Relaxed structures: amorphous Hf64Sc28Zr8 oxynitride with 22% N

A learned potential made each cell by melting and quenching, and DFT then relaxed it at 0 K.

A cell of the glass, with its volume free (Hf24N14O48Sc10Zr3), relaxed in r2SCAN+rVV10:
99
Lattice="10.6956 0 0 0 10.6956 0 0 0 10.6956" pbc="T T T"
Sc 5.811 9.503 0.046
N 8.139 1.297 0.119
Hf 9.746 2.826 0.163
Sc 7.382 5.433 0.187
Zr 0.864 10.268 0.331
N 3.243 5.756 0.393
O 5.964 7.048 0.579
N 3.247 3.031 0.717
N 0.651 3.974 0.88
O 4.847 0.407 1.044
N 6.261 3.886 1.047
O 2.293 0.855 1.219
O 10.527 1.192 1.31
O 8.341 6.868 1.361
O 10.023 9.224 1.394
O 7.323 9.455 1.494
O 8.832 4.198 1.633
N 1.87 9.032 1.592
Zr 3.087 7.351 1.687
Hf 4.398 4.201 1.883
Hf 8.74 0.214 1.968
Zr 10.124 5.838 2
Hf 1.554 2.619 2.072
Hf 6.753 7.611 2.444
O 4.748 8.62 2.524
Sc 3.165 10.278 2.506
O 1.242 6.714 2.573
Sc 5.725 0.995 2.829
N 7.615 1.537 2.938
Hf 7.325 3.547 2.913
O 4.134 5.979 2.883
N 5.198 2.894 3.347
Hf 0.458 8.698 3.305
O 6.808 5.838 3.382
O 9.581 7.356 3.504
O 0.2 2.335 3.609
N 2.459 3.834 3.602
O 1.6 10.509 3.82
O 10.048 4.967 3.989
N 9.546 10.313 3.979
O 6.737 8.923 4.056
O 4.357 0.209 4.202
O 2.895 8.09 4.212
Hf 3.154 6.024 4.626
Hf 4.785 8.868 4.719
Hf 0.274 0.791 4.89
Hf 3.819 2.686 4.87
Hf 0.732 3.834 4.941
O 7.577 3.869 4.858
Hf 7.93 10.091 5.242
Sc 6.509 5.606 5.4
Hf 9.847 6.515 5.422
O 4.893 6.964 5.415
O 0.211 8.359 5.417
O 7.326 1.171 5.726
O 4.18 4.505 5.742
N 1.364 5.695 5.678
O 1.953 2.312 5.823
O 7.862 7.076 6.073
O 10.149 2.42 6.189
O 5.97 9.566 6.435
O 4.651 2.12 6.636
Hf 8.16 3.028 6.558
O 9.296 4.823 6.744
O 0.734 0.158 6.836
O 8.78 9.593 7.045
O 6.534 4.315 7.052
Sc 5.875 0.771 7.404
Hf 0.227 8.996 7.368
O 10.39 7.016 7.542
Sc 1.658 6.176 7.583
Sc 1.03 1.985 7.723
O 2.065 8.19 7.749
Hf 4.742 3.894 7.763
Hf 7.113 8.18 7.792
N 7.536 1.722 8.166
O 5.196 7.787 8.299
O 3.388 5.361 8.396
O 0.741 4.636 8.624
Hf 9.551 5.475 8.698
Sc 3.521 9.159 8.729
O 2.57 2.646 8.854
Hf 8.71 0.333 9.034
O 7.975 6.793 9.092
O 4.871 10.583 9.077
O 5.074 2.377 9.151
O 10.428 1.653 9.265
O 5.793 4.88 9.39
N 7.462 9.401 9.419
O 10.317 9.47 9.381
O 2.252 10.608 9.475
N 8.487 3.996 9.651
Hf 4.659 6.455 9.759
Hf 6.86 2.729 9.992
Hf 3.605 1.326 10.201
Hf 2.164 4.296 10.167
O 10.221 6.449 10.51
Sc 8.978 8.15 10.542
O 3.888 8.365 10.497

A cell of the glass, with its volume free (Hf23N13O49Sc11Zr3), relaxed in r2SCAN+rVV10:
99
Lattice="10.6976 0 0 0 10.6976 0 0 0 10.6976" pbc="T T T"
Hf 0.109 3.723 0.252
O 1.405 8.015 0.339
Hf 8.459 5.648 0.844
N 4.379 4.658 0.933
N 1.504 5.179 0.852
O 4.15 7.966 0.933
Hf 10.143 8.356 1.095
O 3.192 10.363 1.139
O 5.589 0.865 1.179
N 6.86 8.919 1.224
Hf 2.049 1.324 1.325
Hf 5.438 6.351 1.346
O 0.165 2.101 1.503
Sc 5.604 2.91 1.533
Sc 7.548 0.425 1.59
N 9.701 4.465 1.861
Zr 5.003 9.722 1.861
O 6.785 4.857 2.145
O 9.323 10.123 2.066
O 3.433 2.583 2.199
Sc 2.507 7.879 2.216
Hf 2.731 4.554 2.273
N 8.984 7.154 2.314
O 7.47 2.182 2.498
O 0.747 8.707 2.67
Sc 9.344 2.751 2.813
O 1.732 0.614 3.276
N 5.97 7.14 3.274
N 3.194 6.291 3.389
Hf 7.647 8.371 3.41
O 6.454 10.257 3.369
O 3.698 9.174 3.476
Sc 9.888 5.687 3.634
Hf 10.623 10.279 3.627
O 0.994 4.2 3.759
Sc 6.755 5.279 4.203
O 10.17 1.545 4.284
O 8.682 4.038 4.414
Hf 4.47 7.612 4.699
O 9.121 9.44 4.665
Hf 2.763 0.218 4.943
O 4.422 1.386 4.899
O 8.224 6.645 4.88
O 0.345 6.837 4.938
Sc 1.959 5.604 5.127
Hf 5.879 0.031 5.258
O 6.169 3.545 5.343
Hf 0.744 2.938 5.405
O 6.469 8.766 5.439
O 1.072 9.697 5.412
O 2.908 3.814 5.529
O 7.717 0.747 5.588
Hf 7.959 2.69 5.756
O 5.652 6.262 5.838
N 3.985 9.587 6.058
N 3.067 6.95 6.165
O 1.879 1.453 6.317
Hf 4.436 3.069 6.488
N 0.246 4.617 6.483
O 9.806 2.297 6.615
Sc 10.104 6.552 6.645
Hf 7.242 7.269 6.636
Hf 9.372 10.293 6.562
Hf 1.998 8.47 6.844
O 8.862 8.413 7.119
O 5.591 0.981 7.301
O 8.306 5.625 7.532
O 7.643 2.975 7.815
Sc 4.324 6.451 7.755
O 0.723 7.384 7.944
O 0.25 10.57 7.853
Hf 9.715 3.825 8.033
N 5.083 4.534 7.964
Zr 4.714 9.785 8.014
O 8.341 0.289 8.118
O 3.271 2.691 8.112
O 5.916 7.909 8.11
O 3.216 8.388 8.516
Hf 1.744 1.422 8.594
O 3.288 0.174 8.878
Hf 6.815 1.385 9.037
Sc 6.898 4.662 8.967
O 0.447 4.705 9.125
O 10.532 2.271 9.171
O 3.067 5.76 9.192
O 6.108 10.181 9.483
Hf 9.84 0.313 9.641
Hf 3.842 3.962 9.666
Hf 1.221 6.374 9.81
O 8.762 4.221 9.991
Zr 7.187 8.44 10.023
O 5.837 2.959 10.052
O 9.1 9.187 10.185
Sc 2.509 9.494 10.222
N 1.052 0.171 10.388
O 2.218 2.65 10.369
N 6.738 6.366 10.381
O 8.205 1.22 10.521
O 9.899 6.719 10.527

A cell of the glass, with its volume free (Hf24N14O48Sc10Zr3), relaxed in r2SCAN+rVV10:
99
Lattice="10.6926 0 0 0 10.6926 0 0 0 10.6926" pbc="T T T"
Hf 1.437 1.764 0.024
N 6.802 7.068 0.026
O 3.808 7.295 0.051
O 9.002 2.06 0.536
O 8.809 8.846 0.483
O 5.966 9.837 0.801
Hf 4.279 0.184 0.896
O 5.558 1.756 0.981
O 0.634 3.41 1.091
Hf 5.265 6.312 1.108
O 6.014 4.291 1.249
O 0.813 6.238 1.2
Sc 7.39 0.759 1.303
O 3.337 4.935 1.426
Hf 8.502 6.803 1.364
O 3.071 1.93 1.457
Hf 10.331 9.743 1.523
O 9.019 4.626 1.785
O 0.748 0.915 1.985
Sc 4.525 3.325 2.128
O 9.062 0.27 2.444
Zr 9.867 2.369 2.463
O 4.575 7.534 2.638
O 1.102 8.792 2.564
Hf 1.546 5.14 2.654
N 6.943 6.457 2.674
O 7.662 2.273 2.834
O 9.253 8.133 2.763
O 3.667 10.271 2.755
Sc 7.326 4.351 3.004
Hf 2.153 1.601 3.331
Hf 2.88 8.403 3.385
O 6.684 10.212 3.459
N 1.184 3.347 3.661
O 2.755 6.338 3.747
N 5.267 4.225 3.93
O 4.164 1.836 3.969
O 0.184 5.918 4.012
Sc 7.362 8.171 3.962
Hf 4.803 6.177 4.237
Sc 8.184 0.778 4.377
Hf 10.455 7.994 4.377
Hf 5.108 0.07 4.502
N 9.729 2.134 4.559
O 1.659 0.459 4.835
O 8.439 4.57 4.761
O 4.144 9.039 5.002
Zr 10.414 4.195 5.121
O 1.711 8.253 5.148
N 9.828 9.981 5.053
N 6.165 7.204 5.262
O 6.449 1.47 5.515
N 8.823 7.477 5.467
Hf 5.09 3.001 5.586
Sc 7.562 5.841 6.034
Hf 10.663 1.001 6.057
Sc 2.539 9.932 6.147
O 3.914 6.371 6.169
O 6.833 9.629 6.161
O 4.279 0.448 6.486
O 0.515 2.977 6.558
O 6.1 4.32 6.637
Hf 8.905 9.121 6.707
Sc 2.115 6.946 6.78
Hf 5.221 8.223 6.819
O 3.496 3.271 6.906
O 0.569 5.604 6.871
N 8.902 0.587 7.331
O 0.158 8.434 7.425
N 1.605 0.406 7.563
O 3.116 8.572 7.607
Hf 6.718 0.498 7.702
Sc 4.551 5.087 7.75
O 8.674 5.569 7.684
O 5.975 6.702 7.871
Hf 1.359 3.885 8.111
Hf 3.459 1.415 8.176
O 2.72 5.584 8.441
O 5.835 9.468 8.419
O 5.451 1.935 8.452
Hf 10.153 6.769 8.457
O 8.427 8.104 8.529
Hf 1.606 9.608 9.026
Hf 7.253 5.773 9.163
Hf 9.45 1.026 9.334
N 0.053 2.624 9.278
O 2.662 2.86 9.39
O 0.483 5.143 9.435
O 5.431 4.776 9.525
O 7.897 3.833 9.629
O 1.083 7.7 9.622
N 7.471 0.491 9.717
N 3.071 0.168 9.926
Hf 7.117 9.019 9.989
Sc 6.201 3.005 10.106
O 9.117 6.085 10.207
N 0.223 10.579 10.286
Zr 2.216 6.218 10.428
Hf 9.763 4.069 10.539

A cell of the glass, with its volume free (Hf24N14O48Sc10Zr3), relaxed in r2SCAN+rVV10:
99
Lattice="10.8218 0 0 0 10.8218 0 0 0 10.8218" pbc="T T T"
Hf 10.157 0.533 0.023
O 7.437 2.539 0.18
Hf 5.317 5.78 0.389
Hf 5.324 9.441 0.467
Hf 8.692 4.164 0.628
O 1.31 7.842 0.611
O 1.31 0.19 0.723
O 9.249 6.088 0.713
Hf 2.928 3.73 1.049
O 6.131 7.661 1.057
O 8.833 8.614 1.152
Sc 5.98 1.779 1.29
O 1.294 4.895 1.431
N 6.918 4.992 1.535
O 6.559 10.611 1.455
N 3.763 5.827 1.771
N 9.575 0.571 1.93
O 3.91 9.297 1.881
Sc 7.88 6.933 1.989
O 4.45 2.76 2.134
Zr 1.883 6.81 2.229
N 1.836 2.559 2.548
Sc 8.204 9.935 2.488
N 9.257 3.815 2.63
Sc 1.444 0.511 2.685
O 0.151 6.311 3.114
O 7.027 1.993 3.207
Hf 9.072 1.862 3.349
Hf 0.607 4.092 3.26
Hf 7.201 4.249 3.428
O 0.488 9.937 3.643
Sc 4.256 5.83 3.771
Hf 4.125 9.284 3.823
O 3.158 0.345 3.886
Hf 3.544 2.681 3.956
O 2.662 7.798 4.004
N 8.709 8.435 4.017
N 7.695 6.081 4.107
O 6.183 9.804 4.133
N 2.636 4.678 4.156
O 5.323 4.192 4.347
O 5.136 7.514 4.413
O 8.612 0.285 4.637
O 10.461 2.486 4.649
Sc 9.746 6.494 4.625
Hf 6.984 7.809 5.042
Hf 10.073 9.574 5.046
Hf 6.622 0.582 5.221
O 0.225 4.884 5.24
N 4.948 1.737 5.427
O 7.761 3.208 5.497
N 2.193 2.429 5.644
O 0.054 7.759 5.835
O 3.926 9.598 5.953
Hf 3.012 0.715 6.118
Zr 9.725 3.549 6.231
Hf 2.154 4.36 6.156
Sc 2.325 8.187 6.17
O 1.272 10.34 6.238
Hf 5.847 3.479 6.345
O 9.209 5.612 6.774
O 6.149 5.457 6.859
N 2.297 6.284 6.999
O 7.309 7.854 6.991
O 9.404 9.949 7.026
O 6.505 10.416 6.963
O 3.98 3.967 7.448
Hf 0.288 6.385 7.476
O 0.573 4.265 7.618
O 9.654 2.316 7.773
O 3.925 7.986 7.878
Sc 4.44 6.032 7.97
O 1.257 8.459 8.011
Hf 4.778 9.798 7.985
Hf 0.254 10.187 7.978
N 3.612 0.709 8.149
N 6.286 2.49 8.092
Hf 7.662 6.09 8.179
Sc 7.903 9.434 8.335
Hf 4.443 2.65 9.042
O 8.82 7.586 9.033
O 0.833 0.919 9.075
Hf 8.038 2.327 9.065
Sc 0.613 2.934 9.136
O 8.366 4.446 9.284
O 6.041 6.274 9.34
O 0.519 6.486 9.445
O 6.16 9.408 9.405
O 8.559 0.382 9.484
Zr 2.367 7.644 9.583
O 3.541 6.123 9.839
O 10.52 9.533 9.865
O 3.497 9.412 9.989
N 2.477 2.715 10.087
Hf 2.703 0.577 10.152
O 10.044 2.628 10.554
O 4.837 3.857 10.605
O 4.651 0.945 10.72
Hf 10.097 7.687 10.655

A cell of the glass, with its volume free (Hf23N13O49Sc11Zr3), relaxed in r2SCAN+rVV10:
99
Lattice="10.7561 0 0 0 10.7561 0 0 0 10.7561" pbc="T T T"
N 6.778 8.564 0.172
O 8.644 0.383 0.344
O 1.554 3.519 0.385
O 9.256 4.345 0.475
N 9.436 7.933 0.506
Hf 8.743 2.447 0.761
O 4.487 3.106 0.859
Sc 2.237 5.496 0.882
Hf 1.087 1.371 0.952
O 1.85 7.549 1.035
Sc 9.889 5.977 1.496
Sc 8.178 9.497 1.477
Hf 6.479 7.057 1.594
Sc 5.323 1.187 1.655
Hf 3.118 8.979 1.691
O 5.882 5.028 1.778
O 1.324 10.226 1.947
O 4.768 7.947 2.187
O 10.154 1.983 2.258
O 7.576 2.548 2.523
O 8.155 5.957 2.523
O 4.052 10.594 2.478
O 6.796 0.084 2.698
O 1.906 2.102 2.801
Hf 4.434 4.113 2.852
O 0.129 4.874 2.937
N 2.855 5.342 2.866
N 7.349 8.246 3.04
O 9.48 10.209 3.115
O 4.702 2.179 3.288
O 10.536 7.436 3.434
Sc 7.399 4.355 3.471
O 2.333 8.224 3.576
Sc 5.619 9.297 3.629
Hf 0.524 9.376 3.601
Hf 8.357 0.984 3.675
Hf 0.403 3.069 3.817
Zr 1.514 6.173 4.089
Hf 3.274 1.161 4.246
Zr 8.643 7.188 4.263
N 5.665 4.494 4.467
O 1.856 10.399 4.7
O 9.39 2.424 4.809
O 8.335 5.259 4.994
N 4.516 10.447 5.066
O 1.267 4.455 5.248
O 4.961 7.847 5.158
O 1.39 1.994 5.37
O 7.673 0.424 5.537
Sc 3.226 8.846 5.539
O 10.415 9.436 5.688
O 7.711 8.144 5.83
N 4.017 2.408 5.895
O 1.969 7.201 5.94
O 10.002 6.69 6.229
Sc 5.462 0.815 6.337
Sc 0.924 0.317 6.374
Hf 5.353 3.978 6.351
Sc 8.64 2.001 6.749
Hf 2.297 3.343 6.653
Hf 5.975 7.421 6.793
O 3.662 4.96 6.918
Sc 8.496 9.689 6.907
O 6.689 2.549 7.016
Hf 8.762 5.332 7.006
Hf 0.507 7.982 7.099
O 6.688 5.552 7.204
O 2.008 9.676 7.29
O 10.037 0.697 7.372
O 9.563 3.634 7.632
O 2.237 1.726 8.084
N 4.823 0.147 8.24
N 4.509 7.747 8.163
O 7.044 8.617 8.185
O 7.846 0.569 8.332
Hf 3.122 6.277 8.418
O 1.662 4.222 8.494
O 9.683 8.84 8.464
N 1.415 7.31 8.743
O 4.917 3.185 8.92
O 9.243 5.941 8.864
Hf 2.694 10.682 9.028
Hf 6.211 1.53 9.107
Hf 9.803 0.323 9.417
Hf 5.407 9.243 9.481
Hf 10.567 4.235 9.603
Hf 8.171 7.55 9.678
Hf 3.011 3.117 9.789
N 0.829 10.313 10.047
N 10.347 2.159 10.126
N 3.708 5.279 10.146
O 7.068 2.905 10.405
O 6.922 6.037 10.396
Zr 0.57 8.179 10.36
O 3.579 9.339 10.431
Hf 5.66 4.469 10.513
O 5.816 0.369 10.648
O 2.841 1.264 10.641
O 0.456 5.825 10.724

A cell of the glass, with its volume free (Hf24N14O48Sc10Zr3), relaxed in r2SCAN+rVV10:
99
Lattice="10.7286 0 0 0 10.7286 0 0 0 10.7286" pbc="T T T"
Sc 1.967 3.836 0.092
Sc 10.316 1.6 0.164
Sc 7.515 4.037 0.153
N 9.089 7.965 0.275
N 6.3 5.88 0.447
O 6.384 0.421 0.536
O 9.246 10.527 0.481
Hf 4.644 1.831 0.992
O 0.897 0.092 1.087
N 3.673 10.572 1.068
O 8.787 2.483 1.17
N 9.068 5.376 1.396
Hf 0.426 6.068 1.444
O 6.523 8.589 1.394
Hf 4.393 5.639 1.461
O 6.246 2.991 1.58
N 0.607 3.755 1.66
O 2.819 2.233 1.755
Hf 7.702 6.896 1.767
Sc 7.379 1.354 2.129
Hf 10.141 9.508 2.139
N 2.319 5.745 2.226
O 0.784 7.958 2.218
Hf 4.939 9.47 2.338
Hf 2.223 0.363 2.584
Hf 9.533 3.741 2.557
O 4.487 7.304 2.702
O 4.305 4.162 2.818
O 5.46 0.668 3.013
O 8.72 0.074 3.065
Sc 2.218 3.741 3.146
O 8.853 8.16 3.122
O 6.776 5.879 3.324
O 3.067 9.345 3.309
Hf 2.34 7.403 3.517
O 7.781 2.788 3.626
O 0.537 10.304 3.653
Sc 5.941 3.851 3.873
O 2.105 1.723 4.207
N 6.124 9.129 4.244
N 10.273 3.616 4.472
Hf 8.092 9.507 4.452
Hf 5.665 7.039 4.574
O 0.783 6.781 4.75
O 5.032 2.389 4.989
N 2.448 4.358 5.185
Zr 5.517 0.399 5.267
Hf 8.871 2.302 5.289
O 3.687 7.356 5.261
O 5.242 5.157 5.372
Sc 1.172 0.236 5.531
O 7.595 0.528 5.532
O 3.586 0.032 5.586
Hf 3.192 2.492 5.826
Hf 0.474 4.849 5.792
O 6.856 7.042 6.204
O 8.991 8.843 6.178
O 10.211 1.137 6.339
O 1.445 9.135 6.305
Zr 3.595 5.572 6.549
Hf 0.001 7.72 6.482
O 9.5 5.979 6.553
N 7.883 3.314 6.662
Sc 3.481 9.015 6.698
O 5.557 9.572 6.899
O 2.032 1.397 7
Hf 7.679 5.284 7.244
O 1.645 6.332 7.167
O 5.497 1.549 7.527
O 3.495 3.722 7.495
O 0.487 3.865 7.465
Hf 7.335 8.714 7.466
Hf 0.381 2.019 8.038
O 3.868 7.187 7.992
Zr 7.798 1.746 8.201
O 5.679 5.076 8.215
N 10.619 7.73 8.525
O 3.393 9.916 8.514
O 7.647 7.089 8.613
N 7.683 10.376 8.648
Sc 5.249 10.613 8.728
Hf 4.874 3.133 8.792
O 0.581 0.127 9.031
O 8.401 4.801 9.129
N 9.429 2.129 9.199
Hf 1.977 7.098 9.15
Hf 5.454 6.731 9.431
O 5.892 8.705 9.454
O 6.666 2.732 9.6
Hf 9.488 6.425 9.634
O 4.131 1.398 9.745
Sc 10.503 9.296 9.785
O 1.475 2.187 9.92
Hf 2.416 0.057 10.05
N 0.825 5.739 10.236
O 1.702 8.785 10.208
O 3.663 6.502 10.438
Hf 7.495 9.594 10.605
O 4.082 3.786 10.662
